Relaxed surfaces of ZrSiAs (P4/nmm)

Miller indices refer to the conventional cell with roughly a = 3.6 Å, c = 8.1 Å. A slab's termination, or an adsorbate's site, needn't be the most stable one. Unless it was free, the lattice is the bulk crystal's, which may come from another functional.

A (001) slab (4 As, 4 Si and 4 Zr atoms), relaxed in RPBE:
12
Lattice="3.6413 0 0 0 3.6413 0 0 0 29.8724" pbc="T T F"
As 2.731 2.731 7.649
Zr 0.91 0.91 8.537
Si 2.731 0.91 10.754
Si 0.91 2.731 10.754
Zr 2.731 2.731 12.94
As 0.91 0.91 13.964
As 2.731 2.731 15.908
Zr 0.91 0.91 16.932
Si 2.731 0.91 19.118
Si 0.91 2.731 19.118
Zr 2.731 2.731 21.335
As 0.91 0.91 22.223

A (001) slab with H added as an adsorbate (16 As, 1 H, 16 Si and 16 Zr atoms), relaxed in RPBE with the first 24 atoms held:
49
Lattice="7.2826 0 0 0 7.2826 0 0 0 29.8724" pbc="T T F"
As 2.731 2.731 6.399
As 6.372 2.731 6.399
As 2.731 6.372 6.399
As 6.372 6.372 6.399
Zr 0.91 0.91 7.287
Zr 4.552 0.91 7.287
Zr 0.91 4.552 7.287
Zr 4.552 4.552 7.287
Si 2.731 0.91 9.504
Si 6.372 0.91 9.504
Si 0.91 2.731 9.504
Si 4.552 2.731 9.504
Si 2.731 4.552 9.504
Si 6.372 4.552 9.504
Si 0.91 6.372 9.504
Si 4.552 6.372 9.504
Zr 2.731 2.731 11.69
Zr 6.372 2.731 11.69
Zr 2.731 6.372 11.69
Zr 6.372 6.372 11.69
As 0.91 0.91 12.714
As 4.552 0.91 12.714
As 0.91 4.552 12.714
As 4.552 4.552 12.714
As 2.732 2.732 14.652
As 6.371 2.732 14.652
As 2.732 6.371 14.652
As 6.371 6.371 14.652
Zr 0.91 0.91 15.677
Zr 4.552 0.91 15.686
Zr 0.91 4.552 15.686
Zr 4.552 4.552 15.676
Si 2.719 0.91 17.875
Si 6.384 0.91 17.875
Si 0.91 2.719 17.875
Si 4.552 2.737 17.867
Si 2.737 4.552 17.867
Si 6.366 4.552 17.867
Si 0.91 6.384 17.875
Si 4.552 6.366 17.867
Zr 2.744 2.744 20.09
Zr 6.36 2.744 20.09
Zr 2.744 6.36 20.09
Zr 6.36 6.36 20.09
As 4.552 0.91 20.946
As 0.91 4.552 20.946
As 4.552 4.552 21.001
As 0.91 0.91 21.168
H 0.91 0.91 22.695

A (001) slab with OH added as an adsorbate (16 As, 1 H, 1 O, 16 Si and 16 Zr atoms), relaxed in RPBE with the first 24 atoms held:
50
Lattice="7.2826 0 0 0 7.2826 0 0 0 29.8724" pbc="T T F"
As 2.731 2.731 6.399
As 6.372 2.731 6.399
As 2.731 6.372 6.399
As 6.372 6.372 6.399
Zr 0.91 0.91 7.287
Zr 4.552 0.91 7.287
Zr 0.91 4.552 7.287
Zr 4.552 4.552 7.287
Si 2.731 0.91 9.504
Si 6.372 0.91 9.504
Si 0.91 2.731 9.504
Si 4.552 2.731 9.504
Si 2.731 4.552 9.504
Si 6.372 4.552 9.504
Si 0.91 6.372 9.504
Si 4.552 6.372 9.504
Zr 2.731 2.731 11.69
Zr 6.372 2.731 11.69
Zr 2.731 6.372 11.69
Zr 6.372 6.372 11.69
As 0.91 0.91 12.714
As 4.552 0.91 12.714
As 0.91 4.552 12.714
As 4.552 4.552 12.714
As 2.73 2.732 14.652
As 6.37 2.732 14.651
As 2.73 6.371 14.652
As 6.37 6.371 14.651
Zr 0.908 0.91 15.675
Zr 4.551 0.91 15.686
Zr 0.908 4.552 15.686
Zr 4.551 4.552 15.675
Si 2.714 0.91 17.875
Si 6.385 0.91 17.877
Si 0.907 2.717 17.873
Si 4.552 2.737 17.87
Si 2.736 4.552 17.865
Si 6.364 4.552 17.869
Si 0.907 6.387 17.873
Si 4.552 6.366 17.87
Zr 2.753 2.748 20.084
Zr 6.345 2.745 20.092
Zr 2.753 6.355 20.084
Zr 6.345 6.358 20.092
As 0.909 4.552 20.913
As 0.911 0.91 21.048
As 4.542 0.91 20.99
As 4.549 4.552 21.086
O 0.777 0.91 22.909
H 1.682 0.91 23.27

A (001) slab with OH added as an adsorbate (16 As, 1 H, 1 O, 16 Si and 16 Zr atoms), relaxed in RPBE with the first 24 atoms held:
50
Lattice="7.2826 0 0 0 7.2826 0 0 0 29.8724" pbc="T T F"
As 2.731 2.731 6.399
As 6.372 2.731 6.399
As 2.731 6.372 6.399
As 6.372 6.372 6.399
Zr 0.91 0.91 7.287
Zr 4.552 0.91 7.287
Zr 0.91 4.552 7.287
Zr 4.552 4.552 7.287
Si 2.731 0.91 9.504
Si 6.372 0.91 9.504
Si 0.91 2.731 9.504
Si 4.552 2.731 9.504
Si 2.731 4.552 9.504
Si 6.372 4.552 9.504
Si 0.91 6.372 9.504
Si 4.552 6.372 9.504
Zr 2.731 2.731 11.69
Zr 6.372 2.731 11.69
Zr 2.731 6.372 11.69
Zr 6.372 6.372 11.69
As 0.91 0.91 12.714
As 4.552 0.91 12.714
As 0.91 4.552 12.714
As 4.552 4.552 12.714
As 2.729 2.727 14.639
As 6.372 2.726 14.645
As 2.729 6.371 14.645
As 6.372 6.372 14.679
Zr 0.918 0.917 15.676
Zr 4.541 0.918 15.677
Zr 0.919 4.54 15.675
Zr 4.542 4.54 15.673
Si 6.371 0.92 17.819
Si 6.369 4.538 17.833
Si 0.923 6.367 17.822
Si 4.541 6.364 17.831
Si 2.728 0.918 17.873
Si 0.92 2.726 17.876
Si 4.535 2.729 17.888
Si 2.731 4.531 17.891
Zr 6.371 6.36 19.969
Zr 6.363 2.773 20.067
Zr 2.756 6.347 20.064
Zr 2.763 2.778 20.477
As 0.88 0.882 20.669
As 4.619 0.867 20.807
As 0.856 4.63 20.935
As 4.645 4.648 21.135
O 2.66 2.58 22.496
H 3.089 3.165 23.139

A (001) slab with OH added as an adsorbate (16 As, 1 H, 1 O, 16 Si and 16 Zr atoms), relaxed in RPBE with the first 24 atoms held:
50
Lattice="7.2826 0 0 0 7.2826 0 0 0 29.8724" pbc="T T F"
As 2.731 2.731 6.399
As 6.372 2.731 6.399
As 2.731 6.372 6.399
As 6.372 6.372 6.399
Zr 0.91 0.91 7.287
Zr 4.552 0.91 7.287
Zr 0.91 4.552 7.287
Zr 4.552 4.552 7.287
Si 2.731 0.91 9.504
Si 6.372 0.91 9.504
Si 0.91 2.731 9.504
Si 4.552 2.731 9.504
Si 2.731 4.552 9.504
Si 6.372 4.552 9.504
Si 0.91 6.372 9.504
Si 4.552 6.372 9.504
Zr 2.731 2.731 11.69
Zr 6.372 2.731 11.69
Zr 2.731 6.372 11.69
Zr 6.372 6.372 11.69
As 0.91 0.91 12.714
As 4.552 0.91 12.714
As 0.91 4.552 12.714
As 4.552 4.552 12.714
As 2.733 2.731 14.645
As 6.37 2.731 14.645
As 2.734 6.369 14.641
As 6.369 6.369 14.641
Zr 0.91 0.902 15.671
Zr 4.552 0.904 15.684
Zr 0.91 4.557 15.678
Zr 4.552 4.553 15.677
Si 0.91 2.741 17.825
Si 2.722 0.897 17.859
Si 6.381 0.897 17.859
Si 4.552 2.73 17.851
Si 2.733 4.558 17.872
Si 6.37 4.558 17.872
Si 0.91 6.376 17.913
Si 4.552 6.364 17.883
Zr 2.722 2.714 20.031
Zr 6.381 2.714 20.031
Zr 2.745 6.369 20.141
Zr 6.358 6.369 20.141
O 0.91 1.455 20.742
As 4.552 0.904 20.993
As 4.552 4.512 20.975
As 0.91 4.466 21.08
H 0.91 1.228 21.693
As 0.91 6.268 22.507
